Relaxed structures: R-3m Sb2Te3(0001) on R-3 Zn2SiO4(21-31)

8 cells of Sb2Te3(0001) on 1 of Zn2SiO4(21-31), with [1-210] along [1-10-1]; the film is strained by +2.4% and −2.5% in the plane and +0.0% along its normal. The learned potential PET-MAD placed the film on the substrate, for up to three pairs of terminations. DFT then relaxed up to 6 Å on each side of the interface, with the rest of the substrate held and the rest of the film rigid, and the same atoms of each slab alone.

The interface (120 O, 48 Sb, 30 Si, 72 Te and 60 Zn atoms), relaxed in r2SCAN+rVV10:
330
Lattice="8.6096 0 0 0.6978 14.738 0 0 0 64" pbc="T T F"
O 7.817 0.298 7.145
O 7.141 8.375 7.062
O 1.213 3.754 7.345
Zn 0.173 2.161 7.398
O 4.536 7.956 7.43
O 1.685 13.054 7.469
Zn 6.033 0.001 7.574
Zn 7.267 10.04 7.632
O 5.34 13.546 7.608
Zn 2.918 7.164 7.76
O 7.08 3.221 7.878
O 1.406 8.215 7.893
Si 5.985 7.808 8.049
Zn 7.737 5.022 8.075
Si 0.967 14.278 8.189
Zn 2.54 11.674 8.27
O 6.977 11.639 8.397
O 3.179 5.382 8.486
O 6.326 6.253 8.465
O 1.166 0.851 8.554
Si 1.848 4.433 8.675
Si 5.53 12.406 8.705
O 4.32 11.287 8.75
O 5.834 1.226 9.09
O 1.19 10.537 9.14
O 0.617 5.411 9.166
Si 6.517 2.674 9.315
Si 1.399 8.905 9.329
O 6.031 8.813 9.423
Zn 4.874 5.455 9.505
O 8.85 13.689 9.583
Zn 8.43 11.81 9.742
O 2.215 3.345 9.836
O 5.386 3.646 9.97
Zn 4.411 9.733 9.993
O 2.852 8.619 10.065
Zn 0.981 1.905 10.16
O 5.676 13.022 10.217
O 8.885 8.294 10.348
O 7.785 2.653 10.353
Zn 5.361 0.136 10.605
Zn 8.832 6.402 10.757
Zn 3.809 2.963 10.866
Zn 7.222 9.054 10.961
O 4.868 6.451 11.212
O 3.837 1.081 11.342
O 7.708 10.918 11.306
Zn 3.158 7.333 11.477
Zn 9.055 14.152 11.504
O 1.235 0.616 11.564
O 7.311 5.6 11.657
O 1.815 5.985 11.793
O 4.378 10.481 11.875
Zn 5.048 12.319 11.913
O 6.723 0.327 11.959
Zn 7.657 3.726 11.976
Si 2.686 0.438 12.276
Si 6.092 6.483 12.298
O 3.446 3.97 12.481
O 6.654 7.997 12.503
O 3.657 13.584 12.551
O 9.205 12.607 12.739
Si 2.067 4.767 12.832
Si 7.938 11.569 12.791
O 0.8 3.728 12.885
O 6.348 2.752 13.073
O 3.352 8.339 13.121
O 6.559 12.365 13.143
Si 6.622 1.16 13.348
Si 3.913 9.853 13.326
Zn 2.351 12.616 13.643
O 2.548 1.247 13.685
Zn 4.952 3.995 13.71
O 5.649 5.825 13.731
O 8.212 10.373 13.861
O 2.724 10.751 14.004
O 8.049 0.97 14.128
Zn 0.921 2.216 14.123
Zn 6.873 8.998 14.164
O 5.447 0.521 14.276
O 2.291 5.443 14.307
O 5.16 9.877 14.377
Zn 2.771 7.289 14.65
Zn 6.183 13.375 14.752
Zn 1.185 10.063 14.961
Zn 3.899 1.411 15.064
O 2.209 13.561 15.336
O 4.38 3.257 15.407
O 1.223 8.179 15.437
Zn 9.105 14.44 15.55
Zn 5.749 6.484 15.59
O 7.231 7.731 15.586
O 4.644 12.688 15.709
O 7.766 13.065 15.852
O 1.022 2.876 15.982
Zn 1.718 4.705 16.003
O 4.122 7.454 16.028
Zn 5.017 10.822 16.07
Si 8.658 7.54 16.366
Si 3.455 13.586 16.387
O 3.319 0.361 16.592
O 0.322 5.948 16.64
O 0.809 11.073 16.571
O 5.87 4.972 16.828
Si 4.603 3.934 16.881
Si 8.039 11.869 16.922
O 6.773 10.831 16.974
O 8.626 0.704 17.21
O 3.224 4.73 17.232
O 3.711 9.855 17.162
Si 0.578 2.217 17.415
Si 3.984 8.263 17.437
Zn 7.626 4.981 17.732
O 8.52 8.349 17.774
Zn 2.315 11.098 17.799
O 3.011 12.927 17.821
O 4.877 2.738 17.951
O 7.998 3.115 18.093
O 5.411 8.072 18.217
Zn 6.893 9.319 18.212
Zn 3.538 1.363 18.253
O 2.81 7.624 18.365
O 8.263 12.546 18.396
O 1.824 2.242 18.467
Zn 8.743 14.392 18.739
Zn 2.848 5.74 18.842
Zn 6.459 2.428 19.05
Zn 1.262 8.514 19.153
O 7.483 5.926 19.425
O 6.497 0.544 19.526
O 1.742 10.36 19.496
Zn 5.77 6.805 19.639
O 3.896 0.096 19.675
Zn 3.112 13.587 19.68
O 1.309 5.053 19.799
O 4.431 5.43 19.941
O 6.994 9.979 20.071
Zn 7.691 11.808 20.092
O 1.485 14.556 20.117
Zn 1.682 3.187 20.16
Si 8.729 5.95 20.476
Si 6.021 14.643 20.455
O 6.083 3.438 20.66
O 0.681 7.464 20.682
O 6.295 13.051 20.73
O 3.233 12.075 20.917
Si 4.704 4.234 21.011
Si 1.966 11.036 20.97
O 3.438 3.196 21.064
O 0.376 2.219 21.251
O 5.989 7.807 21.299
O 0.587 11.833 21.321
Si 0.651 0.631 21.519
Si 6.551 9.321 21.505
Zn 4.984 12.081 21.819
O 5.209 0.728 21.854
Zn 7.586 3.466 21.892
O 8.287 5.297 21.912
O 2.25 9.834 22.03
O 5.356 10.217 22.179
O 2.089 0.472 22.277
Zn 3.59 1.682 22.324
Zn 0.91 8.471 22.337
O 4.938 4.905 22.484
O 8.8 14.719 22.456
O 7.802 9.353 22.554
Zn 5.402 6.754 22.822
Zn 8.804 12.831 22.941
Zn 3.831 9.488 23.14
Zn 6.557 0.89 23.23
O 4.852 13.142 23.44
O 7.003 2.738 23.591
O 3.83 7.595 23.578
Zn 8.331 6.034 23.747
Zn 3.075 13.935 23.68
O 1.25 7.223 23.8
O 7.243 12.16 23.905
O 1.812 12.504 23.971
Zn 4.378 4.109 24.145
O 3.801 2.26 24.205
O 6.736 7.002 24.194
Zn 7.615 10.301 24.245
Si 6.069 13.112 24.526
Si 2.705 6.963 24.571
O 3.418 10.48 24.743
O 2.945 5.344 24.781
O 6.752 14.567 24.774
O 8.471 4.486 24.941
Si 7.237 3.396 25.075
O 0.773 10.365 25.14
Si 2.08 11.363 25.111
O 6.193 9.401 25.248
O 2.598 0.172 25.348
O 5.872 4.257 25.392
Zn 1.611 4.112 25.476
Si 6.555 7.826 25.603
Si 3.31 1.619 25.67
Zn 0.963 8.621 25.93
O 5.448 12.533 25.937
O 2.578 7.708 25.992
Zn 4.896 10.624 25.961
O 7.54 2.292 26.189
Zn 6.258 0.935 26.379
O 2.319 2.693 26.358
O 7.973 7.809 26.379
O 5.401 7.167 26.524
O 2.436 12.033 26.539
Zn 3.741 13.428 26.493
O 4.472 1.319 26.751
Zn 5.38 5.358 26.855
Te 5.004 3.523 28.749
Te 0.617 3.346 28.823
Te 2.926 6.93 28.785
Te 0.975 10.531 28.777
Te 5.225 10.49 28.762
Te 7.644 14.335 28.806
Te 7.325 6.938 28.918
Te 3.321 14.313 28.961
Sb 3.104 11.783 30.449
Sb 2.794 4.56 30.473
Sb 7.136 4.565 30.543
Sb 5.094 8.06 30.528
Sb 7.505 11.75 30.505
Sb 4.823 0.689 30.572
Sb 0.401 0.921 30.592
Sb 0.857 8.164 30.572
Te 0.981 13.05 32.428
Te 5.339 13.111 32.395
Te 2.631 1.999 32.541
Te 6.939 2.004 32.534
Te 7.296 9.429 32.485
Te 0.692 5.716 32.612
Te 4.972 5.718 32.585
Te 3.004 9.399 32.577
Sb 0.477 3.244 34.507
Sb 4.782 3.244 34.507
Sb 2.804 6.929 34.507
Sb 7.109 6.929 34.507
Sb 0.826 10.613 34.507
Sb 5.131 10.613 34.507
Sb 3.153 14.298 34.507
Sb 7.458 14.298 34.507
Te 0.34 0.786 36.209
Te 4.645 0.786 36.209
Te 2.667 4.471 36.209
Te 6.972 4.471 36.209
Te 0.689 8.155 36.209
Te 4.994 8.155 36.209
Te 3.016 11.84 36.209
Te 7.321 11.84 36.209
Te 2.647 2.037 39.242
Te 6.952 2.037 39.242
Te 0.669 5.721 39.242
Te 4.974 5.721 39.242
Te 2.996 9.405 39.242
Te 7.301 9.405 39.242
Te 1.018 13.09 39.242
Te 5.323 13.09 39.242
Sb 0.533 3.262 40.938
Sb 4.838 3.262 40.938
Sb 2.86 6.946 40.938
Sb 7.165 6.946 40.938
Sb 0.882 10.631 40.938
Sb 5.187 10.631 40.938
Sb 3.209 14.315 40.938
Sb 7.514 14.315 40.938
Te 0.387 0.797 42.913
Te 4.692 0.797 42.913
Te 2.714 4.482 42.913
Te 7.019 4.482 42.913
Te 0.736 8.166 42.913
Te 5.041 8.166 42.913
Te 3.063 11.851 42.913
Te 7.368 11.851 42.913
Sb 2.572 2.016 44.89
Sb 6.876 2.016 44.89
Sb 0.594 5.701 44.89
Sb 4.898 5.701 44.89
Sb 2.921 9.385 44.89
Sb 7.225 9.385 44.89
Sb 0.943 13.07 44.89
Sb 5.247 13.07 44.89
Te 0.457 3.242 46.592
Te 4.762 3.242 46.592
Te 2.784 6.927 46.592
Te 7.088 6.927 46.592
Te 0.806 10.611 46.592
Te 5.11 10.611 46.592
Te 3.132 14.296 46.592
Te 7.437 14.296 46.592
Te 0.436 0.808 49.625
Te 4.741 0.808 49.625
Te 2.763 4.493 49.625
Te 7.068 4.493 49.625
Te 0.785 8.177 49.625
Te 5.09 8.177 49.625
Te 3.112 11.862 49.625
Te 7.417 11.862 49.625
Sb 2.628 2.034 51.321
Sb 6.932 2.034 51.321
Sb 0.65 5.718 51.321
Sb 4.954 5.718 51.321
Sb 2.977 9.403 51.321
Sb 7.281 9.403 51.321
Sb 0.999 13.087 51.321
Sb 5.303 13.087 51.321
Te 0.472 3.247 53.283
Te 4.777 3.247 53.283
Te 2.799 6.931 53.283
Te 7.104 6.931 53.283
Te 0.821 10.616 53.283
Te 5.126 10.616 53.283
Te 3.148 14.3 53.283
Te 7.453 14.3 53.283
Sb 0.305 0.777 55.26
Sb 4.61 0.777 55.26
Sb 2.632 4.462 55.26
Sb 6.937 4.462 55.26
Sb 0.654 8.146 55.26
Sb 4.959 8.146 55.26
Sb 2.981 11.831 55.26
Sb 7.286 11.831 55.26
Te 2.479 2.001 56.954
Te 6.784 2.001 56.954
Te 0.502 5.686 56.954
Te 4.806 5.686 56.954
Te 2.828 9.37 56.954
Te 7.133 9.37 56.954
Te 0.85 13.055 56.954
Te 5.155 13.055 56.954

The strained slab of R-3m Sb2Te3(0001) alone (48 Sb and 72 Te atoms), relaxed in r2SCAN+rVV10:
120
Lattice="8.6096 0 0 0.6978 14.738 0 0 0 43.2" pbc="T T F"
Te 0.628 3.28 7.562
Te 4.934 3.281 7.562
Te 2.957 6.966 7.562
Te 7.262 6.963 7.565
Te 5.284 10.649 7.564
Te 0.978 10.65 7.562
Te 3.305 14.333 7.56
Te 7.608 14.334 7.564
Sb 0.482 0.825 9.252
Sb 4.783 0.827 9.251
Sb 2.806 4.511 9.251
Sb 7.111 4.51 9.254
Sb 0.829 8.195 9.252
Sb 5.133 8.195 9.251
Sb 3.155 11.879 9.251
Sb 7.461 11.879 9.252
Te 2.639 2.038 11.226
Te 6.943 2.037 11.225
Te 0.661 5.722 11.225
Te 4.963 5.723 11.225
Te 2.987 9.405 11.225
Te 7.289 9.406 11.226
Te 1.009 13.09 11.225
Te 5.312 13.091 11.223
Sb 0.476 3.246 13.192
Sb 4.78 3.246 13.192
Sb 2.803 6.93 13.192
Sb 7.107 6.93 13.192
Sb 0.824 10.615 13.192
Sb 5.129 10.615 13.192
Sb 3.151 14.299 13.192
Sb 7.456 14.299 13.192
Te 0.339 0.788 14.894
Te 4.644 0.788 14.894
Te 2.666 4.472 14.894
Te 6.97 4.472 14.894
Te 0.688 8.157 14.894
Te 4.992 8.157 14.894
Te 3.014 11.841 14.894
Te 7.319 11.841 14.894
Te 2.645 2.038 17.927
Te 6.95 2.038 17.927
Te 0.667 5.723 17.927
Te 4.972 5.723 17.927
Te 2.994 9.407 17.927
Te 7.299 9.407 17.927
Te 1.016 13.092 17.927
Te 5.321 13.092 17.927
Sb 0.532 3.263 19.623
Sb 4.836 3.263 19.623
Sb 2.859 6.948 19.623
Sb 7.163 6.948 19.623
Sb 0.88 10.632 19.623
Sb 5.185 10.632 19.623
Sb 3.207 14.317 19.623
Sb 7.512 14.317 19.623
Te 0.385 0.799 21.599
Te 4.69 0.799 21.599
Te 2.712 4.484 21.599
Te 7.017 4.484 21.599
Te 0.734 8.168 21.599
Te 5.039 8.168 21.599
Te 3.061 11.852 21.599
Te 7.366 11.852 21.599
Sb 2.57 2.018 23.575
Sb 6.875 2.018 23.575
Sb 0.592 5.702 23.575
Sb 4.897 5.702 23.575
Sb 2.919 9.387 23.575
Sb 7.224 9.387 23.575
Sb 0.941 13.071 23.575
Sb 5.246 13.071 23.575
Te 0.455 3.244 25.277
Te 4.76 3.244 25.277
Te 2.782 6.928 25.277
Te 7.087 6.928 25.277
Te 0.804 10.613 25.277
Te 5.109 10.613 25.277
Te 3.131 14.297 25.277
Te 7.436 14.297 25.277
Te 0.435 0.81 28.311
Te 4.739 0.81 28.311
Te 2.762 4.494 28.311
Te 7.066 4.494 28.311
Te 0.783 8.179 28.311
Te 5.088 8.179 28.311
Te 3.11 11.863 28.311
Te 7.415 11.863 28.311
Sb 2.626 2.035 30.007
Sb 6.931 2.035 30.007
Sb 0.648 5.72 30.007
Sb 4.953 5.72 30.007
Sb 2.975 9.404 30.007
Sb 7.28 9.404 30.007
Sb 0.997 13.089 30.007
Sb 5.302 13.089 30.007
Te 0.47 3.248 31.968
Te 4.775 3.248 31.968
Te 2.797 6.933 31.968
Te 7.102 6.933 31.968
Te 0.819 10.617 31.968
Te 5.124 10.617 31.968
Te 3.146 14.302 31.968
Te 7.451 14.302 31.968
Sb 0.304 0.779 33.945
Sb 4.609 0.779 33.945
Sb 2.631 4.463 33.945
Sb 6.935 4.463 33.945
Sb 0.653 8.148 33.945
Sb 4.957 8.148 33.945
Sb 2.98 11.832 33.945
Sb 7.284 11.832 33.945
Te 2.478 2.003 35.64
Te 6.783 2.003 35.64
Te 0.5 5.688 35.64
Te 4.805 5.688 35.64
Te 2.827 9.372 35.64
Te 7.132 9.372 35.64
Te 0.849 13.056 35.64
Te 5.154 13.056 35.64
